Relaxed point defects in Ag3VO4 (C2/c)

Each is one defect in a periodic cell, named by the atoms that it adds and removes. Nearby atoms may have rearranged, and its site needn't be the most stable one. Unless it was free, the lattice is the bulk crystal's, which may come from another functional.

N in place of one O atom (Ag24NO31V8, charge -1), loosely relaxed in r2SCAN:
64
Lattice="0 9.9695 0 10.0841 0 -0.0192 4.4045 0 -9.2065" pbc="T T T"
Ag 9.444 2.494 -9.188
Ag 4.382 4.953 -9.153
O 13.221 6.519 -8.424
Ag 6.405 7.197 -8.396
Ag 11.426 9.708 -8.426
Ag 6.323 2.243 -8.252
O 8.026 4.105 -8.302
Ag 11.371 4.766 -8.327
O 8.15 9.018 -8.272
O 12.93 1.672 -8.189
O 4.705 8.672 -7.444
O 9.737 1.141 -7.222
O 9.675 6.113 -7.239
O 4.699 3.507 -7.079
V 13.461 7.604 -7.085
V 8.392 0.096 -6.9
V 8.301 5.111 -6.917
V 13.276 2.652 -6.781
O 11.985 8.452 -6.813
O 6.973 1.034 -6.579
O 6.92 6.119 -6.598
O 11.93 3.801 -6.495
Ag 4.971 0.088 -5.671
O 3.749 6.689 -5.655
O 8.58 4.075 -5.548
Ag 10.369 7.234 -5.526
O 8.701 9.073 -5.514
N 3.327 1.615 -5.368
Ag 10.398 2.212 -5.432
Ag 5.26 4.698 -5.405
Ag 12.271 0.046 -4.615
Ag 7.284 2.478 -4.6
Ag 2.244 4.988 -4.614
Ag 7.332 7.425 -4.617
Ag 4.238 7.81 -3.898
Ag 9.251 5.211 -3.818
O 11.109 8.406 -3.799
Ag 9.246 0.23 -3.708
O 5.96 0.912 -3.696
Ag 4.063 2.723 -3.727
O 5.912 5.852 -3.675
O 10.81 3.308 -3.56
O 2.555 6.246 -2.758
O 7.532 8.814 -2.677
O 7.58 3.867 -2.576
V 1.218 7.33 -2.426
V 6.151 9.837 -2.356
O 2.491 1.492 -2.328
V 6.159 4.827 -2.305
V 11.105 2.363 -2.158
O 9.833 6.459 -2.192
O 4.724 8.865 -2.111
O 4.78 3.805 -2.009
O 9.755 1.273 -1.861
O 6.382 0.859 -0.95
Ag 8.144 7.683 -0.954
O 1.536 8.273 -1.027
Ag 3.074 5.183 -0.93
O 6.388 5.857 -0.925
Ag 3.092 0.235 -0.75
Ag 8.06 2.75 -0.797
O 1.228 3.437 -0.788
Ag 5.062 7.483 -0.09
Ag 10.057 0.029 -0.02

N in place of one O atom (Ag24NO31V8, charge +1, atomic moments summing to 1.8 μB), relaxed in r2SCAN:
64
Lattice="0 9.9695 0 10.0841 0 -0.0192 4.4045 0 -9.2065" pbc="T T T"
Ag 9.487 2.491 -9.21
Ag 14.464 5.003 -9.207
Ag 6.386 2.253 -8.425
Ag 11.408 4.746 -8.368
O 8.073 9.199 -8.375
O 13.175 1.628 -8.316
O 8.035 4.135 -8.271
Ag 6.39 7.266 -8.332
Ag 11.457 9.74 -8.295
O 13.042 6.67 -8.243
O 9.743 1.193 -7.255
O 9.71 6.152 -7.255
O 4.728 3.672 -7.248
O 4.695 8.647 -7.219
V 8.339 0.2 -6.964
V 3.333 2.658 -6.931
V 8.317 5.155 -6.905
V 3.298 7.677 -6.852
O 6.953 1.216 -6.662
O 12.007 3.633 -6.639
O 6.924 6.153 -6.564
O 12.032 8.719 -6.459
O 8.579 9.143 -5.596
O 3.606 1.659 -5.548
Ag 10.339 2.268 -5.493
O 8.597 4.142 -5.528
Ag 5.263 4.692 -5.453
O 3.599 6.627 -5.507
Ag 10.286 7.238 -5.498
Ag 5.277 9.751 -5.463
Ag 12.259 5.023 -4.665
Ag 7.276 2.471 -4.627
Ag 7.218 7.469 -4.618
Ag 2.184 0.009 -4.471
Ag 9.211 0.219 -3.785
O 5.929 0.863 -3.682
Ag 4.066 2.674 -3.677
O 10.905 3.379 -3.729
Ag 9.204 5.228 -3.729
O 5.841 5.763 -3.695
Ag 4.207 7.705 -3.711
O 10.87 8.293 -3.697
N 2.54 1.286 -2.718
O 7.541 8.759 -2.659
O 7.54 3.804 -2.626
O 2.492 6.313 -2.622
V 11.181 2.331 -2.367
V 6.131 4.772 -2.304
V 1.099 7.298 -2.288
V 6.182 9.801 -2.312
O 9.797 1.309 -2.031
O 4.749 3.751 -1.963
O 4.757 8.844 -1.969
O 9.804 6.293 -1.945
Ag 3.069 0.302 -0.962
O 6.49 0.82 -0.933
Ag 8.158 2.714 -0.889
O 1.376 3.332 -0.942
Ag 3.064 5.222 -0.862
O 6.391 5.813 -0.949
Ag 8.087 7.71 -0.859
O 1.408 8.345 -0.94
Ag 10.074 9.924 -0.061
Ag 5.026 7.485 -0.012

N in place of one O atom (Ag24NO31V8, atomic moments summing to 0.9 μB), relaxed in r2SCAN:
64
Lattice="0 9.9695 0 10.0841 0 -0.0192 4.4045 0 -9.2065" pbc="T T T"
Ag 9.447 2.471 -9.163
Ag 4.389 4.991 -9.167
O 13.162 6.543 -8.416
Ag 6.427 7.177 -8.366
Ag 11.424 9.707 -8.415
Ag 6.32 2.232 -8.28
O 8.045 4.072 -8.29
Ag 11.373 4.78 -8.321
O 8.204 8.998 -8.306
O 12.98 1.668 -8.149
O 4.706 8.669 -7.457
O 9.745 1.12 -7.179
O 9.683 6.056 -7.172
O 4.7 3.588 -7.071
V 13.457 7.615 -7.075
V 8.396 0.055 -6.91
V 8.301 5.06 -6.888
V 13.3 2.682 -6.78
O 12.014 8.515 -6.746
O 6.954 0.974 -6.648
O 6.902 6.059 -6.577
O 11.952 3.809 -6.494
Ag 4.957 0.124 -5.72
O 3.767 6.684 -5.659
O 8.567 4.024 -5.51
Ag 10.377 7.227 -5.504
O 8.672 9.033 -5.516
Ag 10.392 2.201 -5.424
Ag 5.294 4.673 -5.385
N 3.368 1.655 -5.331
Ag 12.294 0.043 -4.65
Ag 7.336 2.461 -4.601
Ag 2.217 5.012 -4.618
Ag 7.322 7.423 -4.589
Ag 4.259 7.822 -3.916
Ag 9.253 5.206 -3.784
O 11.126 8.397 -3.786
Ag 9.281 0.194 -3.708
O 5.992 1.015 -3.707
Ag 4.084 2.746 -3.719
O 5.936 5.808 -3.692
O 10.796 3.287 -3.576
O 2.571 6.216 -2.751
O 7.518 8.852 -2.679
O 7.628 3.927 -2.467
O 2.548 1.52 -2.407
V 1.246 7.316 -2.41
V 6.16 9.907 -2.377
V 6.173 4.836 -2.268
V 1.051 2.358 -2.155
O 4.716 8.958 -2.188
O 9.86 6.448 -2.137
O 4.818 3.77 -2.01
O 9.808 1.248 -1.855
Ag 8.137 7.706 -0.966
O 1.593 8.251 -1.011
O 6.402 0.886 -0.939
Ag 3.087 5.168 -0.91
O 6.323 5.894 -0.901
Ag 3.108 0.234 -0.797
Ag 8.115 2.747 -0.751
O 1.245 3.434 -0.805
Ag 5.058 7.485 -0.073
Ag 10.084 9.94 -0.059

One Ag vacancy (Ag23O32V8), relaxed in r2SCAN:
63
Lattice="0 9.9695 0 10.0841 0 -0.0192 14.4886 9.9695 -9.2257" pbc="T T T"
Ag 21.544 9.714 -8.389
Ag 16.443 12.215 -8.361
Ag 21.487 14.692 -8.382
Ag 16.423 17.238 -8.374
O 18.138 9.144 -8.316
O 18.098 14.144 -8.278
O 13.089 16.593 -8.313
O 12.988 11.624 -8.244
O 19.797 11.162 -7.308
O 14.741 13.589 -7.278
O 19.785 16.123 -7.275
O 14.793 8.532 -7.181
V 18.426 10.154 -6.955
V 13.384 7.607 -6.924
V 13.337 12.613 -6.921
V 18.391 15.151 -6.922
O 12.01 8.63 -6.6
O 17.04 11.131 -6.593
O 11.969 13.637 -6.58
O 17.011 16.154 -6.585
O 13.625 6.575 -5.559
O 18.737 9.142 -5.6
O 18.669 14.14 -5.557
Ag 10.304 7.229 -5.494
Ag 15.323 9.714 -5.502
O 13.632 11.606 -5.547
Ag 10.284 12.235 -5.5
Ag 15.319 14.667 -5.505
Ag 17.289 7.459 -4.652
Ag 12.263 9.951 -4.634
Ag 17.316 12.446 -4.627
Ag 12.262 14.934 -4.625
Ag 14.239 7.675 -3.777
Ag 9.212 10.195 -3.775
Ag 9.193 5.23 -3.735
O 5.808 5.741 -3.67
O 10.904 8.295 -3.706
O 5.835 10.781 -3.689
Ag 14.219 12.664 -3.744
O 10.888 13.326 -3.706
O 12.566 6.261 -2.675
O 7.493 8.741 -2.708
O 12.503 11.27 -2.665
O 7.505 3.78 -2.629
V 6.107 4.751 -2.299
V 11.199 7.288 -2.332
V 6.124 9.748 -2.34
V 11.129 12.294 -2.341
O 9.719 11.372 -2.085
O 9.795 6.312 -1.972
O 4.734 8.772 -1.994
O 4.731 3.747 -1.94
O 11.423 3.308 -0.951
O 11.553 8.275 -1.01
O 6.432 10.737 -0.973
Ag 8.105 2.672 -0.868
Ag 3.026 5.214 -0.86
O 6.378 5.779 -0.947
Ag 8.082 7.678 -0.916
Ag 2.994 10.184 -0.885
Ag 4.995 2.446 -0.022
Ag 10.06 4.967 -0.02
Ag 5.044 7.486 -0.011
